Relaxed structures from a DFT study of an O vacancy near the interface of amorphous SiO2 on monolayer MoS2

They can include metastable forms and reference structures, such as a clean host or a free molecule. Learned potentials proposed many of the starting structures, and made any amorphous part.

A periodic cell (H8Mo16O85S32Si41, charge +2), relaxed in r2SCAN+rVV10:
182
Lattice="12.6898 0 0 0 10.9897 0 0 0 22.2049" pbc="T T T"
S 5.358 2.719 1.637
S 8.537 2.716 1.632
S 3.768 5.466 1.65
S 6.947 5.466 1.635
S 10.133 5.463 1.644
S 5.358 8.212 1.643
S 8.534 8.22 1.639
S 11.711 8.214 1.643
S 6.945 10.958 1.634
S 10.124 10.958 1.644
S 2.186 2.723 1.656
S 11.715 2.722 1.661
S 0.603 5.465 1.657
S 2.195 8.213 1.672
S 0.608 10.967 1.655
S 3.77 10.96 1.653
Mo 0.61 1.801 3.221
Mo 3.78 1.808 3.202
Mo 6.948 1.803 3.19
Mo 10.115 1.805 3.197
Mo 5.361 4.549 3.196
Mo 8.535 4.548 3.189
Mo 2.191 4.552 3.216
Mo 11.706 4.556 3.216
Mo 0.601 7.296 3.211
Mo 3.784 7.294 3.212
Mo 6.95 7.299 3.194
Mo 10.117 7.3 3.195
Mo 2.188 10.048 3.219
Mo 5.366 10.043 3.199
Mo 8.526 10.041 3.197
Mo 11.715 10.045 3.204
S 6.95 5.465 4.747
S 10.101 5.471 4.745
S 6.948 10.966 4.748
S 10.112 10.955 4.733
S 2.205 2.719 4.766
S 5.37 2.722 4.753
S 8.526 2.72 4.751
S 11.696 2.718 4.766
S 0.6 5.471 4.776
S 3.786 5.463 4.766
S 2.193 8.21 4.768
S 5.372 8.213 4.761
S 8.526 8.209 4.753
S 11.702 8.213 4.757
S 0.602 10.959 4.776
S 3.786 10.964 4.758
H 10.507 0.752 6.662
H 4.76 0.234 6.969
H 11.655 6.619 6.969
O 10.749 1.185 7.503
O 0.475 2.716 7.58
O 10.967 6.628 7.646
H 10.364 8.318 7.624
O 10.768 3.948 7.68
O 9.896 9.165 7.726
O 5.202 0.556 7.766
Si 11.509 2.543 7.758
O 7.423 10.005 7.981
Si 10.775 5.313 8.577
Si 8.606 9.141 8.673
Si 6.109 10.603 8.694
O 8.094 7.655 9.03
Si 0.864 2.507 9.131
O 9.333 5.38 9.285
O 5.299 9.379 9.37
O 11.814 2.323 9.523
O 1.093 0.977 9.648
O 12.033 5.215 9.599
O 6.6 5.638 9.568
O 5.964 3.197 9.822
Si 8.07 6.267 9.805
O 6.608 0.6 9.926
O 1.405 3.665 10.064
O 8.866 9.81 10.133
O 4.107 5.091 10.316
O 1.734 6.204 10.322
O 11.271 10.756 10.319
Si 12.309 0.952 10.417
Si 5.649 4.674 10.425
Si 0.636 5.054 10.545
O 3.843 7.663 10.642
Si 5.983 1.846 10.663
Si 4.613 9.045 10.785
O 9.238 1.32 11.036
Si 3.204 6.252 11.004
Si 9.787 10.747 11.007
O 3.554 10.21 11.19
O 4.542 1.628 11.296
O 8.175 6.262 11.427
O 12.574 1.453 11.917
O 10.629 6.002 11.93
O 5.966 4.583 12.047
O 5.737 8.951 11.959
O 6.937 2.224 12.105
O 9.08 3.77 12.062
O 0.255 5.047 12.127
Si 3.812 0.471 12.18
Si 8.696 2.231 12.254
Si 9.188 5.401 12.334
O 0.827 10.079 12.482
O 9.872 10.252 12.544
O 3.112 6.001 12.603
O 2.446 1.136 12.698
O 12.602 7.635 12.693
Si 11.964 6.158 12.832
Si 0.921 0.658 12.898
Si 6.108 3.418 13.138
Si 5.928 9.762 13.355
O 7.391 10.434 13.392
O 4.813 10.956 13.354
Si 0.756 8.779 13.456
O 9.001 1.462 13.637
O 4.746 2.838 13.74
O 2.265 8.23 13.711
Si 8.918 10.798 13.757
O 8.953 5.61 13.901
Si 2.805 6.725 14.025
O 7.128 3.669 14.34
O 0.446 0.897 14.399
O 11.504 5.982 14.369
O 5.787 8.801 14.62
O 0.087 9.304 14.847
O 1.626 5.984 14.875
O 4.182 6.754 14.884
Si 10.018 6.091 15.034
O 9.406 10.193 15.145
Si 4.154 2.88 15.278
O 2.941 3.901 15.296
O 9.484 7.565 15.417
Si 0.319 10.752 15.564
O 3.656 1.423 15.727
Si 4.973 7.911 15.7
Si 6.941 3.567 15.983
Si 1.857 4.85 16.026
O 5.351 3.424 16.227
Si 9.335 8.965 16.218
O 10.069 5.072 16.276
O 1.71 10.725 16.372
O 11.822 0.252 16.489
O 7.72 2.25 16.504
O 0.589 3.929 16.479
O 3.898 8.842 16.468
O 7.541 4.854 16.753
O 6.035 7.363 16.807
Si 2.748 0.837 16.941
O 7.919 9.14 16.999
O 10.584 8.98 17.218
O 2.451 5.528 17.372
Si 9.011 4.909 17.493
O 9.698 1.035 17.715
O 1.968 2.036 17.677
Si 11.278 0.808 17.905
Si 8.509 2.085 17.934
Si 0.696 3.039 17.865
Si 6.761 8.383 17.875
O 3.708 0.06 17.971
Si 3.965 9.449 17.981
O 12.063 2.191 18.222
O 9.166 3.525 18.302
O 9.273 6.145 18.461
O 5.528 9.289 18.453
O 0.064 8.422 18.623
Si 11.263 9.058 18.691
O 2.81 8.738 18.847
Si 2.182 5.261 18.976
O 11.454 10.645 19.034
H 6.982 0.873 19.076
O 7.498 1.682 19.122
O 1.071 4.063 19.056
O 7.511 7.815 19.183
Si 1.42 8.18 19.502
H 3.978 4.045 19.563
Si 8.974 7.235 19.622
O 3.551 4.885 19.743
O 1.611 6.585 19.673
O 10.205 8.3 19.668
O 1.12 8.917 20.904
O 8.886 6.601 21.098
H 8.092 6.12 21.347
H 1.718 8.777 21.648

A periodic cell (H8Mo16O85S32Si41, charge +2), relaxed in r2SCAN+rVV10:
182
Lattice="12.6898 0 0 0 10.9897 0 0 0 22.2049" pbc="T T T"
S 0.924 0.123 1.443
S 4.096 0.128 1.436
S 7.265 0.129 1.447
S 10.44 0.122 1.441
S 2.51 2.88 1.437
S 5.688 2.877 1.449
S 8.855 2.872 1.449
S 12.027 2.875 1.435
S 0.929 5.628 1.439
S 10.439 5.619 1.449
S 5.682 8.37 1.443
S 8.855 8.369 1.442
S 4.101 5.624 1.452
S 7.262 5.612 1.464
S 2.522 8.364 1.46
S 12.022 8.363 1.453
Mo 0.922 1.961 2.988
Mo 4.095 1.963 2.986
Mo 7.271 1.957 3.001
Mo 10.444 1.954 2.994
Mo 2.509 4.707 2.993
Mo 5.678 4.702 3.007
Mo 8.856 4.702 3.003
Mo 12.03 4.71 2.986
Mo 10.434 7.449 2.996
Mo 0.924 7.457 2.994
Mo 4.101 7.454 3.004
Mo 7.273 7.454 2.99
Mo 2.514 10.201 2.994
Mo 5.676 10.204 2.995
Mo 8.849 10.197 2.992
Mo 12.026 10.198 2.994
S 0.923 0.132 4.54
S 4.094 0.14 4.532
S 7.266 0.123 4.548
S 10.436 0.12 4.53
S 2.51 2.875 4.54
S 5.68 2.868 4.549
S 12.032 2.884 4.519
S 0.924 5.622 4.542
S 10.445 5.618 4.548
S 2.512 8.374 4.549
S 5.693 8.373 4.539
S 8.851 8.367 4.538
S 12.026 8.367 4.547
S 8.863 2.868 4.551
S 4.093 5.619 4.553
S 7.271 5.622 4.551
O 11.545 1.419 6.989
H 4.306 8.796 7.145
O 4.553 9.725 7.149
H 10.941 0.751 7.33
O 9.361 8.998 7.624
O 11.227 3.977 7.676
H 10.021 8.292 7.71
O 11.283 6.66 8.021
Si 11.975 2.581 8.059
O 0.928 2.71 8.056
H 12.174 6.992 8.171
O 6.992 9.896 8.22
Si 5.404 10.14 8.488
Si 10.964 5.21 8.73
O 4.964 0.682 8.821
Si 8.223 8.988 8.795
O 9.4 5.28 9.132
O 7.833 7.448 9.143
Si 1.767 2.179 9.398
O 4.957 3.264 9.362
O 6.736 5.088 9.433
O 11.487 2.123 9.544
Si 4.179 1.87 9.632
O 5.035 9.113 9.665
O 0.991 0.768 9.797
Si 8.053 5.968 9.761
O 12.021 4.923 9.91
O 8.761 9.665 10.15
Si 5.455 4.53 10.255
O 4.271 5.62 10.282
Si 12.181 0.949 10.439
O 1.675 5.851 10.445
O 11.19 10.659 10.379
O 1.381 3.279 10.567
Si 0.628 4.692 10.851
O 3.17 7.851 10.966
Si 9.7 10.601 11.047
O 9.084 1.124 11.114
Si 3.071 6.268 11.134
Si 4.251 9.014 11.067
O 4.329 1.694 11.246
O 3.387 10.345 11.309
O 8.157 5.936 11.375
O 5.747 4.244 11.825
O 12.412 1.381 11.983
O 10.597 5.887 12.024
O 9.168 3.559 12.176
O 5.352 8.805 12.242
Si 3.707 0.609 12.282
O 6.958 2.081 12.393
Si 8.585 2.054 12.358
O 0.221 4.908 12.415
Si 9.18 5.18 12.371
O 0.767 10.031 12.576
O 9.756 10.012 12.56
O 3.074 5.895 12.718
O 2.306 1.174 12.846
O 12.567 7.545 12.77
Si 0.785 0.628 12.949
Si 6.005 3.22 13.044
Si 11.905 6.079 12.96
O 4.76 0.07 13.395
O 7.293 10.241 13.433
Si 0.694 8.719 13.519
Si 5.757 9.773 13.491
O 9.036 1.25 13.709
O 4.618 2.719 13.748
O 2.206 8.175 13.8
Si 8.834 10.618 13.768
O 8.883 5.503 13.917
Si 2.744 6.672 14.107
O 6.836 3.859 14.296
O 0.294 0.835 14.464
O 11.397 5.998 14.498
O 5.564 8.964 14.866
O 0.011 9.222 14.92
O 1.559 5.96 14.981
O 4.118 6.734 14.975
Si 9.882 5.994 15.087
O 9.297 10.019 15.179
Si 4.047 2.805 15.275
O 2.825 3.828 15.339
O 9.249 7.407 15.557
Si 0.194 10.685 15.607
O 3.526 1.367 15.79
Si 4.821 7.908 15.83
Si 6.773 3.624 15.9
Si 1.768 4.784 16.079
O 5.217 3.35 16.262
O 9.925 4.955 16.327
Si 9.184 8.847 16.277
O 7.642 2.318 16.362
O 11.678 0.144 16.544
O 0.477 3.891 16.538
O 1.562 10.696 16.468
O 3.682 8.709 16.665
O 7.361 4.874 16.762
O 5.902 7.357 16.926
Si 2.616 0.805 17
O 7.813 9.11 17.128
O 10.458 8.856 17.265
Si 8.822 4.861 17.503
O 2.357 5.434 17.46
O 9.547 1.041 17.697
O 1.848 2.005 17.767
Si 8.316 2.063 17.825
Si 11.113 0.77 17.908
Si 0.562 2.994 17.91
Si 6.632 8.374 17.979
O 3.567 0.029 18.054
Si 3.82 9.42 18.111
O 11.93 2.131 18.256
O 8.911 3.488 18.356
O 9.112 6.096 18.486
O 5.395 9.279 18.57
H 6.613 0.858 18.668
O 12.628 8.424 18.722
Si 11.113 9.018 18.723
O 7.228 1.554 18.913
Si 2.023 5.202 19.042
O 0.891 4.024 19.126
O 2.674 8.767 19.057
O 11.252 10.613 19.074
O 7.378 7.789 19.298
H 3.962 4.184 19.448
Si 8.853 7.186 19.64
Si 1.282 8.13 19.598
O 10.079 8.256 19.741
O 1.455 6.536 19.754
O 3.367 4.811 19.867
H 8.236 5.709 21.147
O 8.803 6.485 21.112
O 1.012 8.743 21.097
H 0.77 9.674 21.098

A periodic cell (H8Mo16O85S32Si41, charge +2), relaxed in r2SCAN+rVV10:
182
Lattice="12.6898 0 0 0 10.9897 0 0 0 22.2049" pbc="T T T"
S 0.926 0.135 1.432
S 4.098 0.139 1.424
S 7.267 0.14 1.435
S 10.441 0.134 1.43
S 2.511 2.891 1.426
S 5.69 2.889 1.437
S 8.858 2.883 1.439
S 12.028 2.886 1.425
S 0.93 5.639 1.428
S 4.103 5.634 1.44
S 10.442 5.63 1.44
S 2.524 8.375 1.448
S 5.684 8.381 1.432
S 8.857 8.38 1.432
S 12.024 8.374 1.442
S 7.263 5.623 1.453
Mo 0.923 1.972 2.977
Mo 4.096 1.974 2.974
Mo 7.273 1.968 2.989
Mo 10.446 1.966 2.983
Mo 2.511 4.718 2.981
Mo 5.679 4.713 2.996
Mo 8.858 4.713 2.992
Mo 12.031 4.721 2.977
Mo 0.926 7.468 2.982
Mo 4.103 7.465 2.992
Mo 7.275 7.465 2.978
Mo 10.436 7.46 2.986
Mo 2.515 10.213 2.981
Mo 5.678 10.215 2.983
Mo 8.851 10.209 2.981
Mo 12.028 10.209 2.983
S 0.925 0.142 4.528
S 7.267 0.134 4.537
S 10.438 0.131 4.52
S 4.096 0.151 4.519
S 2.512 2.885 4.528
S 5.682 2.879 4.537
S 8.864 2.879 4.54
S 12.034 2.895 4.51
S 0.926 5.633 4.531
S 4.094 5.63 4.542
S 7.272 5.633 4.54
S 10.447 5.629 4.538
S 2.514 8.385 4.537
S 5.695 8.384 4.527
S 8.853 8.378 4.528
S 12.028 8.378 4.536
O 11.564 1.427 6.992
H 4.282 8.843 7.133
O 4.587 9.755 7.126
H 10.953 0.762 7.326
O 9.36 8.988 7.632
O 11.242 3.98 7.691
H 10.024 8.285 7.718
O 11.293 6.663 8.039
Si 11.99 2.583 8.07
O 0.943 2.713 8.069
H 12.182 6.997 8.191
O 7.001 9.898 8.251
Si 5.41 10.144 8.49
Si 10.976 5.211 8.746
O 4.978 0.684 8.841
Si 8.232 8.981 8.812
O 9.412 5.279 9.148
O 7.837 7.444 9.161
Si 1.78 2.179 9.411
O 4.96 3.269 9.381
O 6.749 5.08 9.451
Si 4.19 1.871 9.65
O 11.501 2.12 9.552
O 4.997 9.098 9.635
O 1.005 0.766 9.806
Si 8.063 5.964 9.777
O 12.034 4.922 9.926
O 8.784 9.651 10.165
Si 5.466 4.53 10.276
O 4.29 5.63 10.306
Si 12.195 0.946 10.448
O 11.206 10.656 10.387
O 1.691 5.843 10.459
O 1.39 3.274 10.584
Si 0.64 4.689 10.866
O 3.171 7.851 10.999
O 9.097 1.117 11.124
Si 4.254 9.014 11.061
Si 9.718 10.595 11.057
Si 3.082 6.266 11.155
O 4.342 1.695 11.265
O 3.398 10.348 11.312
O 8.168 5.934 11.391
O 5.756 4.24 11.846
O 12.426 1.375 11.993
O 10.608 5.882 12.039
O 9.179 3.554 12.184
O 5.382 8.817 12.213
Si 3.72 0.604 12.294
Si 8.597 2.049 12.367
O 6.97 2.075 12.405
O 0.232 4.906 12.43
Si 9.191 5.175 12.384
O 0.781 10.025 12.591
O 9.779 10.01 12.572
O 3.08 5.887 12.738
O 12.577 7.541 12.787
O 2.319 1.168 12.86
Si 0.798 0.623 12.961
Si 11.915 6.075 12.975
Si 6.016 3.211 13.06
O 4.771 0.056 13.405
O 7.311 10.242 13.431
Si 0.704 8.715 13.537
Si 5.777 9.765 13.48
O 9.051 1.248 13.719
O 4.629 2.709 13.765
O 2.214 8.168 13.822
Si 8.85 10.615 13.775
O 8.893 5.494 13.93
Si 2.751 6.664 14.126
O 6.849 3.845 14.314
O 0.307 0.833 14.476
O 11.406 5.993 14.512
O 5.593 8.932 14.842
O 0.019 9.221 14.936
O 1.566 5.952 15.002
O 4.125 6.724 14.994
Si 9.891 5.986 15.099
O 9.306 10.013 15.187
Si 4.057 2.796 15.292
O 2.839 3.824 15.36
O 9.257 7.399 15.57
Si 0.2 10.685 15.621
O 3.529 1.36 15.805
Si 4.84 7.905 15.829
Si 6.785 3.611 15.918
Si 1.779 4.778 16.099
O 5.229 3.334 16.28
O 9.934 4.946 16.339
Si 9.194 8.841 16.285
O 7.656 2.308 16.383
O 11.677 0.149 16.549
O 1.56 10.697 16.494
O 0.488 3.884 16.557
O 3.712 8.731 16.651
O 7.37 4.863 16.778
O 5.915 7.356 16.932
Si 2.622 0.803 17.019
O 7.825 9.108 17.138
O 10.47 8.852 17.271
Si 8.832 4.854 17.515
O 2.365 5.429 17.482
O 9.556 1.032 17.73
O 1.861 2.004 17.79
Si 8.327 2.058 17.848
Si 11.125 0.764 17.922
Si 0.572 2.989 17.93
Si 6.644 8.371 17.987
O 3.573 0.026 18.073
Si 3.834 9.418 18.11
O 11.941 2.124 18.273
O 8.924 3.485 18.374
O 9.122 6.094 18.492
O 5.407 9.276 18.578
H 6.62 0.861 18.695
O 12.638 8.404 18.723
Si 11.127 9.008 18.728
O 7.236 1.558 18.937
O 2.688 8.744 19.04
O 0.896 4.021 19.146
Si 2.032 5.196 19.064
O 11.277 10.601 19.082
O 7.389 7.786 19.307
H 3.965 4.169 19.468
Si 8.864 7.182 19.647
Si 1.296 8.124 19.599
O 10.09 8.252 19.747
O 1.468 6.532 19.778
O 3.374 4.799 19.889
H 8.259 5.694 21.147
O 8.815 6.478 21.118
O 1.03 8.763 21.087
H 0.76 9.687 21.069

A periodic cell (H8Mo16O85S32Si41, charge +1, net moment 1 μB), relaxed in r2SCAN+rVV10:
182
Lattice="12.6898 0 0 0 10.9897 0 0 0 22.2049" pbc="T T T"
S 2.442 2.723 1.517
S 5.603 2.716 1.523
S 8.78 2.709 1.54
S 4.005 5.457 1.537
S 7.181 5.46 1.532
S 10.376 5.455 1.549
S 5.599 8.207 1.528
S 8.77 8.227 1.53
S 11.945 8.205 1.529
S 0.848 10.941 1.514
S 4.013 10.952 1.532
S 7.185 10.96 1.528
S 10.357 10.968 1.548
S 11.939 2.721 1.59
S 0.828 5.451 1.558
S 2.43 8.193 1.552
Mo 0.881 1.773 3.045
Mo 4.021 1.804 3.079
Mo 7.179 1.8 3.087
Mo 10.332 1.8 3.13
Mo 2.427 4.544 3.103
Mo 5.595 4.543 3.087
Mo 8.764 4.547 3.089
Mo 11.939 4.565 3.143
Mo 0.833 7.289 3.102
Mo 4.023 7.286 3.094
Mo 7.185 7.297 3.083
Mo 10.352 7.308 3.081
Mo 2.425 10.033 3.089
Mo 5.604 10.038 3.084
Mo 8.759 10.043 3.094
Mo 11.952 10.036 3.087
S 2.435 2.702 4.643
S 5.594 2.716 4.645
S 7.177 5.467 4.641
S 10.326 5.494 4.637
S 2.432 8.205 4.648
S 5.605 8.21 4.647
S 8.758 8.211 4.644
S 11.94 8.216 4.648
S 10.354 10.923 4.636
S 0.847 10.953 4.644
S 4.016 10.957 4.632
S 7.175 10.961 4.647
S 8.739 2.726 4.659
S 0.859 5.475 4.675
S 4.018 5.458 4.652
S 11.871 2.74 4.768
H 10.585 6.57 6.641
H 10.541 0.702 6.829
Si 11.392 2.825 6.915
H 4.749 0.238 6.954
O 10.54 1.53 7.331
O 0.232 2.818 7.52
O 10.675 4.134 7.508
O 10.743 6.742 7.584
H 10.364 8.435 7.721
O 5.159 0.553 7.77
O 9.845 9.257 7.814
O 7.359 10.006 8.052
Si 10.638 5.404 8.51
Si 8.548 9.157 8.75
Si 6.032 10.605 8.731
Si 0.429 2.644 9.108
O 8.037 7.655 9.059
O 9.21 5.34 9.285
O 5.202 9.383 9.393
O 11.896 5.479 9.527
O 0.853 1.136 9.626
O 6.478 5.651 9.599
O 1.227 3.834 9.839
Si 7.971 6.251 9.811
O 11.632 2.535 9.867
O 5.876 3.201 9.884
O 6.506 0.6 9.973
O 8.796 9.793 10.226
O 3.994 5.081 10.367
Si 0.506 5.168 10.436
O 1.651 6.309 10.354
O 11.18 10.865 10.42
Si 12.161 1.134 10.544
Si 5.54 4.682 10.471
Si 5.897 1.848 10.719
O 3.839 7.637 10.76
Si 4.568 9.044 10.832
O 9.081 1.31 11.112
Si 3.104 6.253 11.055
Si 9.707 10.771 11.077
O 3.497 10.189 11.258
O 4.469 1.62 11.374
O 8.053 6.246 11.437
O 10.5 6.05 11.94
O 0.13 5.084 12.031
O 5.737 9.002 11.968
O 12.514 1.429 12.09
O 8.982 3.78 12.128
O 5.851 4.586 12.103
Si 3.748 0.451 12.247
O 6.841 2.233 12.173
Si 8.599 2.243 12.324
Si 9.079 5.415 12.351
O 0.791 10.044 12.594
O 9.791 10.269 12.619
O 2.994 5.964 12.653
O 2.397 1.109 12.792
Si 11.864 6.152 12.804
O 12.505 7.634 12.761
Si 0.874 0.623 12.999
Si 6.009 3.419 13.19
Si 5.878 9.753 13.399
O 4.749 10.931 13.424
Si 0.677 8.745 13.545
O 7.324 10.444 13.518
O 8.92 1.484 13.714
O 4.664 2.822 13.819
O 2.176 8.173 13.813
Si 8.857 10.818 13.834
O 8.841 5.651 13.919
Si 2.714 6.666 14.087
O 11.423 5.907 14.344
O 7.034 3.677 14.393
O 0.453 0.849 14.526
O 5.717 8.727 14.614
O 4.1 6.694 14.939
O 1.55 5.916 14.953
Si 9.953 6.074 15.026
O 0.018 9.26 14.95
O 9.363 10.206 15.219
Si 4.092 2.827 15.361
O 2.888 3.855 15.42
O 9.483 7.563 15.441
Si 4.912 7.863 15.717
Si 0.274 10.702 15.667
O 3.58 1.371 15.804
Si 6.882 3.534 16.031
Si 1.79 4.805 16.118
O 5.303 3.341 16.31
O 9.988 5.038 16.257
Si 9.294 8.949 16.256
O 7.704 2.232 16.533
O 3.864 8.823 16.491
O 1.646 10.656 16.512
O 11.772 0.225 16.582
O 0.53 3.877 16.585
O 7.47 4.822 16.813
O 5.978 7.316 16.825
Si 2.692 0.785 17.033
O 7.864 9.088 17.024
O 10.52 8.963 17.285
Si 8.965 4.889 17.5
O 2.371 5.506 17.461
O 9.647 1.005 17.811
O 1.921 1.986 17.78
Si 6.711 8.326 17.898
O 3.673 0.01 18.047
Si 11.227 0.77 17.998
Si 8.471 2.079 17.976
Si 0.65 2.99 17.968
Si 3.924 9.397 18.015
O 12.017 2.146 18.335
O 9.146 3.516 18.324
O 9.257 6.137 18.444
O 5.482 9.224 18.492
O 0.006 8.38 18.667
Si 11.206 9.019 18.752
O 2.765 8.662 18.857
H 6.927 0.905 19.134
Si 2.118 5.233 19.065
O 11.397 10.6 19.12
O 7.434 1.72 19.156
O 1.029 4.017 19.158
O 7.462 7.752 19.205
Si 1.371 8.15 19.539
Si 8.929 7.179 19.64
H 3.9 4.015 19.693
O 10.152 8.252 19.726
O 3.498 4.876 19.824
O 1.538 6.557 19.758
O 1.096 8.941 20.915
O 8.847 6.49 21.088
H 8.042 6.043 21.367
H 1.711 8.828 21.65

A periodic cell (H8Mo16O85S32Si41), relaxed in r2SCAN+rVV10:
182
Lattice="12.6898 0 0 0 10.9897 0 0 0 22.2049" pbc="T T T"
S 0.725 0.037 1.535
S 3.892 0.036 1.545
S 7.059 0.036 1.538
S 10.236 0.032 1.524
S 2.312 2.785 1.54
S 5.478 2.781 1.544
S 8.65 2.78 1.534
S 11.83 2.78 1.527
S 0.73 5.528 1.534
S 3.896 5.528 1.547
S 7.063 5.526 1.544
S 10.245 5.523 1.538
S 5.48 8.278 1.546
S 8.649 8.284 1.536
S 11.825 8.273 1.529
S 2.318 8.273 1.564
Mo 0.724 1.867 3.092
Mo 3.893 1.867 3.101
Mo 7.068 1.866 3.097
Mo 10.24 1.864 3.084
Mo 2.31 4.612 3.101
Mo 5.479 4.61 3.102
Mo 8.655 4.607 3.093
Mo 11.834 4.611 3.086
Mo 0.718 7.356 3.095
Mo 3.903 7.356 3.108
Mo 7.069 7.364 3.096
Mo 10.238 7.365 3.083
Mo 2.305 10.114 3.101
Mo 5.479 10.11 3.102
Mo 8.65 10.108 3.087
Mo 11.825 10.108 3.082
S 10.234 0.028 4.629
S 11.825 2.784 4.631
S 10.244 5.529 4.633
S 8.654 8.278 4.649
S 11.821 8.281 4.644
S 0.712 0.038 4.653
S 3.888 0.036 4.657
S 7.07 0.035 4.654
S 2.305 2.78 4.659
S 5.482 2.779 4.66
S 8.66 2.776 4.652
S 0.719 5.527 4.656
S 3.896 5.524 4.663
S 7.071 5.527 4.652
S 2.304 8.276 4.655
S 5.487 8.279 4.662
H 10.848 6.417 6.725
O 10.775 1.418 7.223
H 10.914 0.484 7.411
O 5.239 0.439 7.675
O 0.484 2.659 7.744
O 10.834 3.961 7.68
O 10.908 6.612 7.673
H 10.404 8.354 7.733
O 9.881 9.179 7.78
H 4.39 0.868 7.884
Si 11.591 2.563 8.035
O 7.399 9.981 8.082
Si 10.769 5.276 8.611
Si 6.054 10.562 8.747
Si 8.604 9.127 8.755
Si 1.744 2.32 8.877
O 8.098 7.628 9.079
O 9.3 5.306 9.328
O 5.216 9.338 9.395
O 0.973 0.934 9.62
O 6.582 5.6 9.579
O 11.389 2.317 9.652
O 11.968 5.278 9.682
Si 8.062 6.218 9.822
O 5.962 3.152 9.877
O 6.52 0.525 10.029
O 1.244 3.462 10.142
O 8.909 9.771 10.21
O 4.099 5.067 10.336
O 1.677 6.058 10.346
Si 12.278 1.17 10.382
Si 5.63 4.643 10.444
O 11.303 10.838 10.42
Si 0.588 4.852 10.543
Si 5.933 1.809 10.73
O 3.726 7.627 10.672
Si 4.524 8.994 10.807
Si 3.126 6.179 11.006
O 9.125 1.26 11.104
Si 9.837 10.751 11.054
O 3.507 10.189 11.224
O 4.497 1.625 11.38
O 8.122 6.222 11.452
O 12.548 1.529 11.956
O 10.572 5.993 11.959
O 5.657 8.881 11.981
O 9.027 3.737 12.127
O 5.934 4.566 12.079
Si 3.757 0.444 12.22
O 6.883 2.201 12.176
O 0.204 4.984 12.159
Si 8.647 2.197 12.303
Si 9.146 5.371 12.352
O 0.774 10.072 12.507
O 3.08 5.956 12.624
O 9.878 10.244 12.606
O 12.567 7.605 12.705
O 2.411 1.09 12.786
Si 11.941 6.115 12.814
Si 0.85 0.668 12.876
Si 6.07 3.407 13.169
Si 0.709 8.764 13.449
Si 5.888 9.715 13.353
O 7.362 10.365 13.386
O 4.783 10.913 13.38
O 8.928 1.435 13.701
O 2.22 8.204 13.722
O 4.71 2.84 13.797
Si 8.877 10.767 13.771
O 8.904 5.597 13.924
Si 2.754 6.697 14.02
O 0.381 0.875 14.405
O 7.078 3.672 14.386
O 11.473 5.968 14.37
O 5.762 8.763 14.636
O 1.586 5.961 14.899
O 4.124 6.728 14.903
O 0.055 9.269 14.866
Si 9.994 6.073 15.026
O 9.327 10.173 15.186
Si 4.124 2.87 15.326
O 2.899 3.873 15.369
O 9.445 7.537 15.446
Si 0.28 10.729 15.55
Si 4.924 7.885 15.7
O 3.648 1.407 15.783
Si 6.9 3.566 16.018
Si 1.806 4.839 16.052
Si 9.275 8.936 16.235
O 5.313 3.422 16.286
O 10.043 5.053 16.278
O 1.668 10.715 16.377
O 11.792 0.209 16.513
O 7.677 2.25 16.549
O 0.54 3.913 16.513
O 3.861 8.833 16.47
O 7.51 4.849 16.793
O 5.967 7.325 16.827
Si 2.706 0.812 16.961
O 7.861 9.094 17.032
O 10.518 8.964 17.247
O 2.378 5.528 17.408
Si 8.995 4.904 17.497
O 9.665 1.023 17.731
O 1.93 2.013 17.706
Si 11.244 0.776 17.914
Si 0.657 3.013 17.886
Si 6.699 8.337 17.894
O 3.643 0.022 18.008
Si 8.491 2.087 17.96
Si 3.91 9.413 17.989
O 12.027 2.159 18.244
O 9.16 3.524 18.317
O 9.261 6.146 18.458
O 5.468 9.243 18.48
O 12.687 8.387 18.641
Si 11.202 9.037 18.712
O 2.751 8.681 18.834
Si 2.117 5.244 19.006
H 7.005 0.871 19.148
O 1.023 4.032 19.088
O 11.405 10.622 19.057
O 7.501 1.693 19.171
O 7.446 7.76 19.204
Si 1.36 8.155 19.513
H 3.899 4.019 19.62
Si 8.923 7.206 19.634
O 1.538 6.561 19.713
O 10.139 8.29 19.695
O 3.494 4.876 19.768
O 1.079 8.929 20.896
O 8.849 6.537 21.09
H 8.031 6.141 21.407
H 1.661 8.785 21.653
